Relaxed surfaces of ZrZnGa5N7 (P21)

Miller indices refer to the conventional cell with roughly a = 11.7 Å, b = 5.3 Å, c = 5.6 Å, beta = 103.9°. A slab's termination, or an adsorbate's site, needn't be the most stable one. Unless it was free, the lattice is the bulk crystal's, which may come from another functional.

A (001) slab (40 Ga, 56 N, 8 Zn and 8 Zr atoms), relaxed in r2SCAN:
112
Lattice="5.2204 0 0 0 23.668 0 0 0 26.4454" pbc="T T F"
N 1.901 17.58 7.537
Ga 0.1 17.698 7.833
N 4.499 19.318 8.131
N 1.899 2.69 8.222
N 1.91 14.466 8.272
Ga 2.684 19.093 8.269
Ga 0.094 2.79 8.498
Ga 0.113 14.546 8.526
Ga 2.551 16.218 8.727
N 4.511 16.212 8.804
N 4.49 4.367 8.939
N 2.008 22.847 9.033
Ga 2.67 4.188 9.056
N 2.011 11.024 9.106
Zr 2.581 1.041 9.32
Zn 0.13 11.046 9.333
Zn 0.118 22.888 9.266
N 4.695 1.17 9.396
Zr 2.583 12.883 9.405
N 4.699 13.007 9.479
N 1.915 19.784 9.881
Ga 5.18 19.812 9.86
N 1.912 7.911 9.957
Ga 0.111 7.984 10.213
Ga 2.578 9.648 10.297
Ga 2.598 21.553 10.304
N 4.512 9.669 10.424
N 4.527 21.535 10.399
N 1.904 4.857 10.629
N 1.931 16.683 10.558
Ga 5.198 4.861 10.665
Ga 5.219 16.705 10.68
Ga 2.568 6.607 11.15
N 4.523 6.583 11.225
Ga 2.573 18.414 11.158
N 4.539 18.448 11.173
N 2.079 1.484 11.367
Zr 5.202 1.589 11.427
N 2.074 13.313 11.454
Zr 5.211 13.409 11.499
Zn 2.605 3.478 11.941
Zn 2.597 15.335 11.864
N 4.64 15.34 11.945
N 4.648 3.49 12.002
N 1.934 21.986 12.135
N 1.933 10.124 12.184
Ga 5.2 10.117 12.231
Ga 5.198 21.956 12.17
N 4.554 0.078 12.642
Ga 2.603 0.055 12.658
Ga 2.597 11.849 12.704
N 4.542 11.883 12.691
N 1.927 18.89 12.941
N 1.932 7.015 12.988
Ga 5.196 7.014 13.042
Ga 5.177 18.888 12.974
Ga 2.585 20.673 13.403
Ga 2.567 8.798 13.472
N 4.537 8.797 13.504
N 4.542 20.671 13.457
Ga 5.207 15.837 13.742
N 1.944 3.94 13.803
Ga 5.214 3.964 13.787
N 1.932 15.803 13.755
Ga 2.59 17.569 14.214
Ga 2.587 5.731 14.275
N 4.545 5.701 14.311
N 4.543 17.563 14.262
N 2.037 0.529 14.443
Zn 5.215 0.541 14.505
N 2.029 12.347 14.5
Zn 5.207 12.351 14.582
Zr 2.601 14.278 14.947
Zr 2.592 2.43 15.018
N 4.684 14.374 14.991
N 4.689 2.535 15.079
N 1.912 21.104 15.22
N 1.929 9.239 15.272
Ga 5.183 9.273 15.287
Ga 5.178 21.08 15.295
Ga 2.609 10.982 15.765
Ga 2.588 22.826 15.781
N 4.515 22.829 15.816
N 4.541 11.003 15.887
N 1.916 6.152 16.047
N 1.902 18.018 16.021
Ga 5.208 6.134 16.142
Ga 5.188 18.039 16.149
Ga 2.721 19.702 16.232
N 4.522 19.775 16.489
Ga 2.57 7.875 16.586
N 4.526 7.903 16.564
N 2.085 2.848 17.05
N 2.088 14.679 16.966
Zr 5.194 14.803 17.04
Zr 5.191 2.977 17.125
Zn 2.741 16.641 17.113
Zn 2.728 4.799 17.179
N 4.621 16.663 17.34
N 4.619 4.839 17.412
Ga 0.06 23.499 17.39
N 1.88 23.319 17.506
N 1.901 11.474 17.642
Ga 5.161 11.469 17.719
Ga 2.704 1.228 17.947
Ga 2.723 13.141 17.92
N 4.509 1.328 18.224
Ga 0.074 8.594 18.176
N 4.52 13.221 18.173
N 1.889 8.369 18.315
Ga 2.711 9.988 18.612
N 4.511 10.107 18.909

A (10-1) slab (40 Ga, 56 N, 8 Zn and 8 Zr atoms), relaxed in r2SCAN:
112
Lattice="5.2204 0 0 0 23.6347 0 0 0 26.4497" pbc="T T F"
N 1.9 17.933 7.547
Ga 0.095 17.818 7.827
N 4.512 16.164 8.12
N 1.997 9.199 8.197
Ga 2.701 16.431 8.258
N 2.005 21.084 8.263
Zn 0.13 9.002 8.387
Zn 0.125 20.988 8.478
Ga 2.582 19.326 8.679
N 4.517 19.263 8.797
N 4.508 7.393 8.886
Ga 2.719 7.676 8.995
N 1.913 0.884 9.133
N 1.903 12.692 9.07
Zr 2.574 10.765 9.31
Ga 0.096 12.633 9.325
Ga 0.117 0.835 9.383
N 4.679 10.837 9.438
Zr 2.582 22.593 9.395
N 4.696 22.67 9.519
N 1.91 3.973 9.947
N 1.918 15.747 9.877
Ga 5.182 15.723 9.858
Ga 0.113 3.901 10.226
Ga 2.563 13.98 10.343
Ga 2.548 2.24 10.352
N 4.507 2.178 10.414
N 4.517 13.96 10.393
N 1.917 7.041 10.644
Ga 5.184 6.997 10.602
N 1.931 18.85 10.58
Ga 5.191 18.813 10.615
Ga 2.566 5.271 11.154
N 4.52 5.271 11.236
Ga 2.573 17.095 11.159
N 4.539 17.059 11.173
N 2.077 10.188 11.323
Zr 5.197 10.24 11.413
N 2.073 22.022 11.408
Zr 5.21 22.083 11.492
Ga 2.596 20.149 11.834
N 4.542 20.18 11.836
Ga 2.608 8.356 11.911
N 4.552 8.365 11.904
N 1.924 13.565 12.125
N 1.932 1.777 12.176
Ga 5.216 13.537 12.219
Ga 0.006 1.731 12.29
N 4.647 11.731 12.732
Zn 2.597 11.759 12.666
Zn 2.596 23.621 12.72
N 4.639 23.583 12.792
N 1.926 16.641 12.946
N 1.928 4.865 12.994
Ga 5.176 16.641 12.979
Ga 5.192 4.871 13.055
Ga 2.582 14.839 13.395
Ga 2.566 3.069 13.471
N 4.536 3.07 13.503
N 4.538 14.845 13.456
N 2.037 7.979 13.718
Zn 5.206 19.724 13.73
N 2.029 19.763 13.658
Zn 5.207 7.952 13.784
Ga 2.606 6.173 14.231
Ga 2.616 17.979 14.159
N 4.535 6.145 14.325
N 4.542 17.934 14.274
N 1.942 11.345 14.545
Ga 5.219 11.354 14.539
N 1.931 23.165 14.614
Ga 5.206 23.196 14.616
Zr 2.587 9.47 15.037
Zr 2.6 21.262 14.958
N 4.683 21.323 15.042
N 4.688 9.522 15.127
N 1.909 14.44 15.214
Ga 5.183 2.615 15.291
N 1.929 2.651 15.276
Ga 5.176 14.439 15.296
Ga 2.581 0.897 15.835
Ga 2.574 12.713 15.847
N 4.528 12.669 15.806
N 4.542 0.861 15.87
N 1.896 17.532 16.036
Ga 5.174 5.73 16.107
N 1.907 5.75 16.057
Ga 5.158 17.471 16.098
Ga 2.723 15.81 16.224
N 4.52 15.737 16.503
Ga 2.572 3.987 16.591
N 4.528 3.964 16.573
N 2.086 20.675 16.931
N 2.069 8.873 17.011
Ga 2.706 7.078 17.125
Zr 5.184 8.945 17.14
Ga 2.727 18.875 17.067
Zr 5.192 20.752 17.055
N 4.524 18.827 17.317
N 4.513 7.018 17.38
Ga 0.108 12.034 17.455
N 1.898 12.318 17.564
N 1.907 0.447 17.653
Ga 5.192 0.384 17.771
Zn 2.735 22.357 17.971
Zn 2.74 10.708 18.063
Ga 0.091 3.28 18.191
N 4.615 22.261 18.187
N 1.902 3.546 18.329
N 4.607 10.511 18.253
Ga 2.705 1.893 18.622
N 4.51 1.778 18.903
